Relaxed crystal structures

Ni7Si3 (C2/m), relaxed in r2SCAN+rVV10:
{"group": "C2/m", "cell": {"a": 12.251, "b": 3.622, "c": 4.866, "beta": 103.49}, "sites": [["Ni", "2a", 0, 0, 0], ["Ni", "4i", 0.2065, 0, 0.6403], ["Ni", "4i", 0.3795, 0, 0.1287], ["Ni", "4i", 0.4154, 0, 0.6519], ["Si", "2c", 0, 0, 0.5], ["Si", "4i", 0.1912, 0, 0.1582]]}

LaAu3Si2 (C2/m), relaxed in r2SCAN+rVV10:
{"group": "C2/m", "cell": {"a": 15.844, "b": 4.309, "c": 7.53, "beta": 114.71}, "sites": [["La", "4i", 0.1523, 0, 0.0742], ["Au", "4i", 0.0403, 0, 0.3587], ["Au", "4i", 0.3175, 0, 0.5872], ["Au", "4i", 0.3842, 0, 0.2764], ["Si", "4i", 0.1871, 0, 0.6824], ["Si", "4i", 0.4858, 0, 0.8343]]}

LaAu3Si2 (Cmcm), relaxed in r2SCAN+rVV10:
{"group": "Cmcm", "cell": {"a": 4.383, "b": 23.836, "c": 4.376}, "sites": [["La", "4c", 0, 0.1439, 0.25], ["Au", "4c", 0, 0.5429, 0.25], ["Au", "4c", 0, 0.9573, 0.25], ["Au", "4c", 0, 0.7501, 0.25], ["Si", "4c", 0, 0.4067, 0.25], ["Si", "4c", 0, 0.3071, 0.25]]}

Ca4CuGa3 (Pmm2), relaxed in r2SCAN+rVV10:
{"group": "Pmm2", "cell": {"a": 4.169, "b": 4.313, "c": 11.233}, "sites": [["Ca", "1a", 0, 0, 0], ["Ca", "1b", 0, 0.5, 0.2902], ["Ca", "1c", 0.5, 0, 0.5029], ["Ca", "1d", 0.5, 0.5, 0.7893], ["Cu", "1a", 0, 0, 0.6951], ["Ga", "1b", 0, 0.5, 0.5894], ["Ga", "1c", 0.5, 0, 0.2141], ["Ga", "1d", 0.5, 0.5, 0.0762]]}

Ca4CuGa3 (Pmm2), relaxed in r2SCANh:
{"group": "Pmm2", "cell": {"a": 4.129, "b": 4.392, "c": 11.326}, "sites": [["Ca", "1a", 0, 0, 0], ["Ca", "1b", 0, 0.5, 0.2898], ["Ca", "1c", 0.5, 0, 0.502], ["Ca", "1d", 0.5, 0.5, 0.7872], ["Cu", "1a", 0, 0, 0.6888], ["Ga", "1b", 0, 0.5, 0.5903], ["Ga", "1c", 0.5, 0, 0.2143], ["Ga", "1d", 0.5, 0.5, 0.0738]]}

Ca4CuGa3 (Amm2), relaxed in r2SCAN+rVV10:
{"group": "Amm2", "cell": {"a": 8.867, "b": 4.01, "c": 11.259}, "sites": [["Ca", "2a", 0, 0, 0.004], ["Ca", "2b", 0.5, 0, 0], ["Ca", "4c", 0.2456, 0, 0.2912], ["Cu", "2a", 0, 0, 0.6948], ["Ga", "2b", 0.5, 0, 0.7134], ["Ga", "4c", 0.2467, 0, 0.5841]]}

Zr6PtPb2 (P-62m), relaxed in r2SCAN+rVV10:
{"group": "P-62m", "cell": {"a": 8.023, "c": 3.62}, "sites": [["Zr", "3f", 0.3973, 0, 0], ["Zr", "3g", 0.7492, 0, 0.5], ["Pt", "1a", 0, 0, 0], ["Pb", "2d", "1/3", "2/3", 0.5]]}

SrAu3Si2 (Cmcm), relaxed in r2SCAN+rVV10:
{"group": "Cmcm", "cell": {"a": 4.435, "b": 23.623, "c": 4.409}, "sites": [["Sr", "4c", 0, 0.1443, 0.25], ["Au", "4c", 0, 0.542, 0.25], ["Au", "4c", 0, 0.9564, 0.25], ["Au", "4c", 0, 0.7498, 0.25], ["Si", "4c", 0, 0.4081, 0.25], ["Si", "4c", 0, 0.3066, 0.25]]}
